Relaxed surfaces of Zr4N5H (I4)

Miller indices refer to the conventional cell with roughly a = 7.2 Å, c = 4.5 Å. A slab's termination, or an adsorbate's site, needn't be the most stable one. Unless it was free, the lattice is the bulk crystal's, which may come from another functional.

A (130) slab (5 H, 25 N and 20 Zr atoms), relaxed in r2SCAN:
50
Lattice="4.4992 0 0 2.2496 11.4738 0 0 0 24.4075" pbc="T T F"
N 6.742 11.458 7.447
H 5.594 6.898 7.452
N 2.247 2.296 7.638
Zr 2.27 4.645 7.618
N 2.109 6.88 7.646
Zr 2.245 0.01 7.735
N 4.48 4.414 7.699
Zr 2.255 9.188 7.739
N 4.494 9.369 7.695
Zr 4.49 2.234 7.786
N 2.247 4.595 9.7
N 2.247 9.091 9.849
N 2.078 0.007 9.886
N 4.494 2.382 9.889
Zr 4.499 4.69 9.884
Zr 4.498 9.072 9.868
H 3.295 11.457 9.915
Zr 2.245 2.344 9.973
Zr 2.242 6.837 9.982
N 4.49 6.887 10.049
Zr 4.494 2.236 12.106
N 4.497 9.174 12.136
N 2.242 2.209 12.198
H 3.274 4.59 12.204
N 4.306 4.59 12.204
N 2.242 6.97 12.209
Zr 2.248 9.253 12.16
Zr 4.497 11.4 12.248
N 4.497 0.005 12.271
Zr 4.494 6.943 12.302
Zr 2.242 2.342 14.426
N 4.49 2.292 14.358
Zr 2.245 6.835 14.434
Zr 4.498 0.107 14.54
Zr 4.499 4.489 14.523
N 4.494 6.797 14.518
N 2.078 9.172 14.521
H 5.544 9.196 14.493
N 2.247 0.089 14.559
N 2.247 4.584 14.708
Zr 4.49 6.946 16.622
N 4.48 4.765 16.709
Zr 2.245 9.169 16.672
N 2.245 11.284 16.712
Zr 4.504 11.465 16.669
N 2.109 2.299 16.762
Zr 2.27 4.534 16.789
N 2.247 6.883 16.769
H 1.094 2.281 16.956
N 4.493 9.195 16.96

A (001) slab (5 H, 25 N and 20 Zr atoms), relaxed in r2SCAN with the first 20 atoms held:
50
Lattice="7.2567 0 0 0 7.2567 0 0 0 25.194" pbc="T T F"
N 3.628 3.628 10.781
N 2.286 0.76 10.942
Zr 4.441 1.423 10.945
N 6.496 2.286 10.942
Zr 1.423 2.816 10.945
Zr 5.833 4.441 10.945
N 0.76 4.971 10.942
Zr 2.816 5.833 10.945
N 4.971 6.496 10.942
H 0 0 11.999
N 0 0 13.031
Zr 2.205 0.812 13.195
N 4.389 1.342 13.192
Zr 6.444 2.205 13.195
N 1.342 2.868 13.192
N 5.914 4.389 13.192
Zr 0.812 5.052 13.195
N 2.868 5.914 13.192
Zr 5.052 6.444 13.195
H 3.628 3.628 14.249
H 0 0 7.225
N 0 0 8.257
N 4.39 1.252 8.712
N 1.252 2.867 8.712
N 6.005 4.39 8.712
N 2.867 6.005 8.712
Zr 2.255 0.835 8.807
Zr 6.422 2.255 8.807
Zr 0.835 5.001 8.807
Zr 5.001 6.422 8.807
H 3.628 3.628 9.748
N 3.628 3.628 15.278
Zr 4.415 1.449 15.378
Zr 1.449 2.842 15.378
Zr 5.808 4.415 15.378
Zr 2.842 5.808 15.378
N 2.258 0.772 15.513
N 6.485 2.258 15.513
N 0.772 4.999 15.513
N 4.999 6.485 15.513
H 0 0 16.771
Zr 2.263 0.853 17.589
Zr 6.404 2.263 17.589
Zr 0.853 4.993 17.589
Zr 4.993 6.404 17.589
N 4.399 1.253 17.65
N 1.253 2.858 17.65
N 6.004 4.399 17.65
N 2.858 6.004 17.65
N 0 0 17.811

A (100) slab (3 H, 15 N and 12 Zr atoms), relaxed in r2SCAN:
30
Lattice="4.4992 0 0 0 7.2567 0 0 0 25.1034" pbc="T T F"
N 2.256 3.039 7.516
Zr 0.004 2.96 7.638
N 4.493 4.88 8.226
Zr 2.272 5.11 8.276
H 1.074 7.228 8.806
N 2.093 7.187 8.967
Zr 2.253 2.07 9.592
N 4.497 2.229 9.582
N 2.25 4.378 10.215
Zr 0.003 4.408 10.47
Zr 2.237 6.442 11.175
N 4.487 6.479 11.226
N 2.239 1.351 11.744
Zr 4.489 1.385 11.697
H 3.258 3.628 12.552
N 4.29 3.628 12.552
N 2.239 5.906 13.36
Zr 4.489 5.871 13.407
Zr 2.237 0.814 13.929
N 4.487 0.777 13.878
Zr 0.003 2.849 14.633
N 2.25 2.879 14.888
N 4.497 5.028 15.522
Zr 2.253 5.187 15.512
N 2.093 0.069 16.137
H 1.074 0.029 16.297
Zr 2.272 2.146 16.827
N 4.493 2.377 16.877
Zr 0.004 4.296 17.465
N 2.256 4.218 17.587

A (110) slab (6 H, 30 N and 24 Zr atoms), relaxed in r2SCAN:
60
Lattice="4.4992 0 0 0 10.2625 0 0 0 30.3938" pbc="T T F"
H 1.487 0.072 6.952
N 2.172 10.032 7.642
Zr 2.249 8.175 8.534
Zr 4.478 2.825 8.565
N 2.223 2.958 8.552
N 4.47 8.019 8.739
Zr 2.235 0.931 9.43
N 4.48 1.064 9.603
N 2.229 6.168 9.651
Zr 4.48 6.208 9.796
N 4.474 3.981 10.282
Zr 2.232 4.089 10.421
N 2.236 9.108 10.404
Zr 4.491 9.288 10.523
N 2.224 2.152 11.539
N 4.482 7.264 11.597
Zr 4.479 2.06 11.677
Zr 2.236 7.208 11.694
H 1.024 5.097 12.645
N 2.054 5.113 12.606
H 3.269 10.256 12.634
N 4.301 10.258 12.613
Zr 2.229 2.992 13.608
Zr 4.484 8.139 13.635
N 4.476 2.996 13.677
N 2.232 8.124 13.724
Zr 4.478 0.997 14.774
N 2.228 1.077 14.782
Zr 2.231 6.107 14.771
N 4.48 6.206 14.77
N 2.228 4.054 15.612
Zr 4.478 4.134 15.619
N 4.48 9.188 15.624
Zr 2.231 9.287 15.623
N 4.476 2.135 16.716
N 2.232 7.269 16.67
Zr 2.229 2.139 16.786
Zr 4.484 7.255 16.759
H 1.024 0.034 17.749
N 2.054 0.018 17.788
H 3.269 5.138 17.76
N 4.301 5.136 17.781
Zr 4.479 3.072 18.717
Zr 2.236 8.186 18.7
N 4.482 8.13 18.797
N 2.224 2.98 18.854
Zr 4.491 6.106 19.871
Zr 2.232 1.043 19.973
N 2.236 6.285 19.989
N 4.474 1.151 20.112
Zr 4.48 9.186 20.597
N 2.229 9.226 20.742
N 4.48 4.067 20.79
Zr 2.235 4.2 20.964
N 4.47 7.375 21.655
N 2.223 2.173 21.842
Zr 4.478 2.307 21.829
Zr 2.249 7.219 21.859
N 2.172 5.362 22.752
H 1.487 5.059 23.442
